Relaxed structures from a DFT study of the solute Ag on the (0001) surface of Ru (P63/mmc); unreconstructed, on the vicinal (01-19) surface with terraces 10.5 Å wide on average, between A and B steps in turn, one Ag per 8.1 Å of step

They can include metastable forms, forms that only their symmetry keeps from distorting, and reference structures, such as a clean host or a free molecule. Many lattices were held, and may come from another functional.

A slab (1 Ag and 138 Ru atoms), relaxed in PBEsol with the first 69 atoms held:
139
Lattice="8.0601 0 0 4.0301 21.3647 0 0 0 24.2" pbc="T T F"
Ru 2.687 12.112 5.488
Ru 5.373 12.112 5.488
Ru 8.06 12.112 5.488
Ru 1.343 1.81 5.565
Ru 4.03 1.81 5.565
Ru 6.717 1.81 5.565
Ru 4.03 14.392 5.949
Ru 6.717 14.392 5.949
Ru 9.403 14.392 5.949
Ru 2.687 4.09 6.026
Ru 5.373 4.09 6.026
Ru 8.06 4.09 6.026
Ru 5.373 16.673 6.41
Ru 8.06 16.673 6.41
Ru 10.747 16.673 6.41
Ru 1.343 6.371 6.487
Ru 4.03 6.371 6.487
Ru 6.717 6.371 6.487
Ru 2.687 8.651 6.949
Ru 5.373 8.651 6.949
Ru 8.06 8.651 6.949
Ru 4.03 18.954 6.872
Ru 6.717 18.954 6.872
Ru 9.403 18.954 6.872
Ru 5.373 21.234 7.333
Ru 8.06 21.234 7.333
Ru 10.747 21.234 7.333
Ru 4.03 10.932 7.41
Ru 6.717 10.932 7.41
Ru 9.403 10.932 7.41
Ru 2.687 2.15 7.794
Ru 5.373 2.15 7.794
Ru 8.06 2.15 7.794
Ru 2.687 13.213 7.871
Ru 5.373 13.213 7.871
Ru 8.06 13.213 7.871
Ru 1.343 4.431 8.255
Ru 4.03 4.431 8.255
Ru 6.717 4.431 8.255
Ru 4.03 15.493 8.332
Ru 6.717 15.493 8.332
Ru 9.403 15.493 8.332
Ru 2.687 6.711 8.717
Ru 5.373 6.711 8.717
Ru 8.06 6.711 8.717
Ru 5.373 17.774 8.793
Ru 8.06 17.774 8.793
Ru 10.747 17.774 8.793
Ru 4.03 8.992 9.178
Ru 6.717 8.992 9.178
Ru 9.403 8.992 9.178
Ru 4.03 20.054 9.255
Ru 6.717 20.054 9.255
Ru 9.403 20.054 9.255
Ru 2.687 11.272 9.639
Ru 5.373 11.272 9.639
Ru 8.06 11.272 9.639
Ru 1.343 0.97 9.716
Ru 4.03 0.97 9.716
Ru 6.717 0.97 9.716
Ru 4.03 13.553 10.1
Ru 6.717 13.553 10.1
Ru 9.403 13.553 10.1
Ru 2.687 3.251 10.177
Ru 5.373 3.251 10.177
Ru 8.06 3.251 10.177
Ru 5.373 15.834 10.562
Ru 8.06 15.834 10.562
Ru 10.747 15.834 10.562
Ru 1.343 5.532 10.637
Ru 4.029 5.532 10.638
Ru 6.717 5.532 10.638
Ru 4.028 18.122 11.012
Ru 6.718 18.122 11.012
Ru 9.403 18.122 11.018
Ru 2.686 7.822 11.093
Ru 5.373 7.823 11.092
Ru 8.061 7.822 11.093
Ru 5.373 20.414 11.489
Ru 8.057 20.408 11.49
Ru 10.75 20.408 11.49
Ru 4.029 10.114 11.558
Ru 6.718 10.114 11.558
Ru 9.403 10.117 11.559
Ru 2.681 1.317 11.967
Ru 5.373 1.319 11.968
Ru 8.066 1.317 11.967
Ru 2.686 12.38 12.035
Ru 5.373 12.379 12.034
Ru 8.061 12.38 12.035
Ru 1.343 3.588 12.429
Ru 4.026 3.592 12.421
Ru 6.721 3.592 12.421
Ru 4.031 14.654 12.512
Ru 6.716 14.654 12.512
Ru 9.403 14.654 12.512
Ru 2.685 5.869 12.878
Ru 5.373 5.867 12.876
Ru 8.062 5.869 12.878
Ru 5.373 16.924 12.943
Ru 8.059 16.927 12.946
Ru 10.748 16.927 12.946
Ru 4.03 8.142 13.32
Ru 6.717 8.142 13.32
Ru 9.403 8.142 13.323
Ru 4.028 19.216 13.401
Ru 6.719 19.216 13.401
Ru 9.403 19.216 13.41
Ru 2.687 10.467 13.824
Ru 5.373 10.464 13.823
Ru 8.06 10.467 13.824
Ru 1.343 0.159 13.87
Ru 4.008 0.165 13.859
Ru 6.738 0.165 13.859
Ru 4.031 12.738 14.203
Ru 6.716 12.738 14.203
Ru 9.403 12.739 14.204
Ru 2.687 2.434 14.275
Ru 8.06 2.434 14.275
Ru 5.373 2.463 14.278
Ru 5.373 14.987 14.646
Ru 8.059 14.991 14.648
Ru 10.748 14.991 14.648
Ru 1.343 4.701 14.727
Ru 4.029 4.693 14.726
Ru 6.718 4.693 14.726
Ru 4.036 17.309 15.098
Ru 6.711 17.309 15.098
Ru 9.403 17.302 15.101
Ru 2.685 7.015 15.165
Ru 5.373 7.014 15.16
Ru 8.062 7.015 15.165
Ru 8.064 19.44 15.523
Ru 10.743 19.44 15.523
Ru 5.373 19.468 15.505
Ru 4.03 9.17 15.583
Ru 6.717 9.17 15.583
Ru 9.403 9.172 15.586
Ag 5.373 0.439 16.208

A slab (1 Ag and 138 Ru atoms), relaxed in PBEsol with the first 69 atoms held:
139
Lattice="8.0601 0 0 4.0301 21.3647 0 0 0 24.2" pbc="T T F"
Ru 2.687 12.112 5.488
Ru 5.373 12.112 5.488
Ru 8.06 12.112 5.488
Ru 1.343 1.81 5.565
Ru 4.03 1.81 5.565
Ru 6.717 1.81 5.565
Ru 4.03 14.392 5.949
Ru 6.717 14.392 5.949
Ru 9.403 14.392 5.949
Ru 2.687 4.09 6.026
Ru 5.373 4.09 6.026
Ru 8.06 4.09 6.026
Ru 5.373 16.673 6.41
Ru 8.06 16.673 6.41
Ru 10.747 16.673 6.41
Ru 1.343 6.371 6.487
Ru 4.03 6.371 6.487
Ru 6.717 6.371 6.487
Ru 2.687 8.651 6.949
Ru 5.373 8.651 6.949
Ru 8.06 8.651 6.949
Ru 4.03 18.954 6.872
Ru 6.717 18.954 6.872
Ru 9.403 18.954 6.872
Ru 5.373 21.234 7.333
Ru 8.06 21.234 7.333
Ru 10.747 21.234 7.333
Ru 4.03 10.932 7.41
Ru 6.717 10.932 7.41
Ru 9.403 10.932 7.41
Ru 2.687 2.15 7.794
Ru 5.373 2.15 7.794
Ru 8.06 2.15 7.794
Ru 2.687 13.213 7.871
Ru 5.373 13.213 7.871
Ru 8.06 13.213 7.871
Ru 1.343 4.431 8.255
Ru 4.03 4.431 8.255
Ru 6.717 4.431 8.255
Ru 4.03 15.493 8.332
Ru 6.717 15.493 8.332
Ru 9.403 15.493 8.332
Ru 2.687 6.711 8.717
Ru 5.373 6.711 8.717
Ru 8.06 6.711 8.717
Ru 5.373 17.774 8.793
Ru 8.06 17.774 8.793
Ru 10.747 17.774 8.793
Ru 4.03 8.992 9.178
Ru 6.717 8.992 9.178
Ru 9.403 8.992 9.178
Ru 4.03 20.054 9.255
Ru 6.717 20.054 9.255
Ru 9.403 20.054 9.255
Ru 2.687 11.272 9.639
Ru 5.373 11.272 9.639
Ru 8.06 11.272 9.639
Ru 1.343 0.97 9.716
Ru 4.03 0.97 9.716
Ru 6.717 0.97 9.716
Ru 4.03 13.553 10.1
Ru 6.717 13.553 10.1
Ru 9.403 13.553 10.1
Ru 2.687 3.251 10.177
Ru 5.373 3.251 10.177
Ru 8.06 3.251 10.177
Ru 5.373 15.834 10.562
Ru 8.06 15.834 10.562
Ru 10.747 15.834 10.562
Ru 1.343 5.531 10.642
Ru 4.031 5.531 10.642
Ru 6.717 5.528 10.636
Ru 4.029 18.119 11.009
Ru 6.717 18.12 11.01
Ru 9.404 18.119 11.009
Ru 2.687 7.819 11.097
Ru 5.372 7.822 11.091
Ru 8.061 7.822 11.091
Ru 5.373 20.414 11.497
Ru 8.06 20.414 11.497
Ru 10.747 20.413 11.497
Ru 4.029 10.115 11.559
Ru 6.717 10.116 11.558
Ru 9.404 10.115 11.559
Ru 2.687 1.302 11.955
Ru 5.374 1.311 11.968
Ru 8.06 1.311 11.968
Ru 2.687 12.381 12.035
Ru 5.372 12.378 12.035
Ru 8.061 12.378 12.035
Ru 1.341 3.585 12.423
Ru 4.032 3.585 12.423
Ru 6.717 3.583 12.429
Ru 4.03 14.652 12.513
Ru 6.717 14.654 12.512
Ru 9.403 14.652 12.513
Ru 2.687 5.867 12.876
Ru 5.382 5.87 12.874
Ru 8.051 5.87 12.874
Ru 5.373 16.925 12.942
Ru 8.06 16.925 12.942
Ru 10.747 16.925 12.943
Ru 4.032 8.141 13.323
Ru 6.717 8.142 13.322
Ru 9.402 8.141 13.323
Ru 4.031 19.21 13.394
Ru 6.717 19.211 13.397
Ru 9.402 19.21 13.394
Ru 2.687 10.465 13.823
Ru 5.371 10.466 13.828
Ru 8.062 10.466 13.828
Ru 1.343 0.159 13.882
Ru 4.03 0.159 13.882
Ru 6.717 0.158 13.883
Ru 4.031 12.738 14.204
Ru 6.717 12.738 14.202
Ru 9.402 12.738 14.204
Ru 2.687 2.407 14.262
Ru 5.369 2.428 14.276
Ru 8.065 2.428 14.276
Ru 5.374 14.994 14.648
Ru 8.059 14.994 14.648
Ru 1.328 4.7 14.728
Ru 4.046 4.7 14.728
Ru 6.717 4.686 14.725
Ru 10.747 14.994 14.651
Ru 4.029 17.307 15.097
Ru 6.717 17.306 15.097
Ru 9.404 17.307 15.097
Ru 2.687 7.005 15.164
Ru 5.371 7.014 15.162
Ru 8.062 7.014 15.162
Ru 5.373 19.46 15.499
Ru 8.061 19.46 15.499
Ru 10.747 19.464 15.497
Ru 4.03 9.168 15.585
Ru 6.717 9.171 15.585
Ru 9.404 9.168 15.585
Ag 2.687 3.496 16.747

A slab (1 Ag and 138 Ru atoms), relaxed in PBEsol with the first 69 atoms held:
139
Lattice="8.0601 0 0 4.0301 21.3647 0 0 0 24.2" pbc="T T F"
Ru 2.687 12.112 5.488
Ru 5.373 12.112 5.488
Ru 8.06 12.112 5.488
Ru 1.343 1.81 5.565
Ru 4.03 1.81 5.565
Ru 6.717 1.81 5.565
Ru 4.03 14.392 5.949
Ru 6.717 14.392 5.949
Ru 9.403 14.392 5.949
Ru 2.687 4.09 6.026
Ru 5.373 4.09 6.026
Ru 8.06 4.09 6.026
Ru 5.373 16.673 6.41
Ru 8.06 16.673 6.41
Ru 10.747 16.673 6.41
Ru 1.343 6.371 6.487
Ru 4.03 6.371 6.487
Ru 6.717 6.371 6.487
Ru 2.687 8.651 6.949
Ru 5.373 8.651 6.949
Ru 8.06 8.651 6.949
Ru 4.03 18.954 6.872
Ru 6.717 18.954 6.872
Ru 9.403 18.954 6.872
Ru 5.373 21.234 7.333
Ru 8.06 21.234 7.333
Ru 10.747 21.234 7.333
Ru 4.03 10.932 7.41
Ru 6.717 10.932 7.41
Ru 9.403 10.932 7.41
Ru 2.687 2.15 7.794
Ru 5.373 2.15 7.794
Ru 8.06 2.15 7.794
Ru 2.687 13.213 7.871
Ru 5.373 13.213 7.871
Ru 8.06 13.213 7.871
Ru 1.343 4.431 8.255
Ru 4.03 4.431 8.255
Ru 6.717 4.431 8.255
Ru 4.03 15.493 8.332
Ru 6.717 15.493 8.332
Ru 9.403 15.493 8.332
Ru 2.687 6.711 8.717
Ru 5.373 6.711 8.717
Ru 8.06 6.711 8.717
Ru 5.373 17.774 8.793
Ru 8.06 17.774 8.793
Ru 10.747 17.774 8.793
Ru 4.03 8.992 9.178
Ru 6.717 8.992 9.178
Ru 9.403 8.992 9.178
Ru 4.03 20.054 9.255
Ru 6.717 20.054 9.255
Ru 9.403 20.054 9.255
Ru 2.687 11.272 9.639
Ru 5.373 11.272 9.639
Ru 8.06 11.272 9.639
Ru 1.343 0.97 9.716
Ru 4.03 0.97 9.716
Ru 6.717 0.97 9.716
Ru 4.03 13.553 10.1
Ru 6.717 13.553 10.1
Ru 9.403 13.553 10.1
Ru 2.687 3.251 10.177
Ru 5.373 3.251 10.177
Ru 8.06 3.251 10.177
Ru 5.373 15.834 10.562
Ru 8.06 15.834 10.562
Ru 10.747 15.834 10.562
Ru 1.343 5.531 10.637
Ru 4.03 5.53 10.637
Ru 6.717 5.53 10.637
Ru 4.028 18.12 11.009
Ru 6.719 18.12 11.009
Ru 9.403 18.121 11.01
Ru 2.686 7.82 11.093
Ru 5.373 7.82 11.092
Ru 8.061 7.82 11.093
Ru 5.373 20.416 11.493
Ru 8.059 20.415 11.495
Ru 10.748 20.415 11.495
Ru 4.029 10.112 11.56
Ru 6.717 10.112 11.56
Ru 9.403 10.113 11.559
Ru 2.686 1.311 11.967
Ru 5.373 1.309 11.967
Ru 8.061 1.311 11.967
Ru 2.693 12.376 12.032
Ru 8.054 12.376 12.032
Ru 5.373 12.378 12.051
Ru 1.343 3.586 12.426
Ru 4.029 3.586 12.425
Ru 6.717 3.586 12.425
Ru 4.037 14.654 12.506
Ru 6.71 14.654 12.506
Ru 9.403 14.653 12.51
Ru 2.686 5.863 12.876
Ru 5.373 5.864 12.875
Ru 8.061 5.863 12.876
Ru 5.373 16.928 12.939
Ru 8.059 16.935 12.94
Ru 10.748 16.935 12.94
Ru 4.031 8.138 13.319
Ru 6.716 8.138 13.319
Ru 9.403 8.14 13.321
Ru 4.032 19.215 13.397
Ru 6.715 19.215 13.397
Ru 9.403 19.209 13.401
Ru 2.689 10.465 13.823
Ru 5.373 10.461 13.824
Ru 8.058 10.465 13.823
Ru 1.343 0.163 13.885
Ru 4.03 0.16 13.884
Ru 6.717 0.16 13.884
Ru 4.031 12.737 14.211
Ru 6.715 12.737 14.211
Ru 9.403 12.722 14.192
Ru 2.686 2.428 14.272
Ru 5.373 2.428 14.272
Ru 8.06 2.428 14.272
Ru 5.373 14.997 14.644
Ru 8.048 15.01 14.647
Ru 10.758 15.01 14.647
Ru 1.343 4.694 14.726
Ru 4.03 4.691 14.725
Ru 6.717 4.691 14.725
Ru 4.03 17.311 15.094
Ru 6.717 17.311 15.094
Ru 9.403 17.313 15.104
Ru 2.686 7.012 15.162
Ru 5.373 7.008 15.16
Ru 8.061 7.012 15.162
Ru 5.373 19.467 15.502
Ru 8.057 19.47 15.501
Ru 10.75 19.47 15.501
Ru 4.029 9.167 15.581
Ru 6.718 9.167 15.581
Ru 9.403 9.171 15.585
Ag 9.403 13.802 16.665
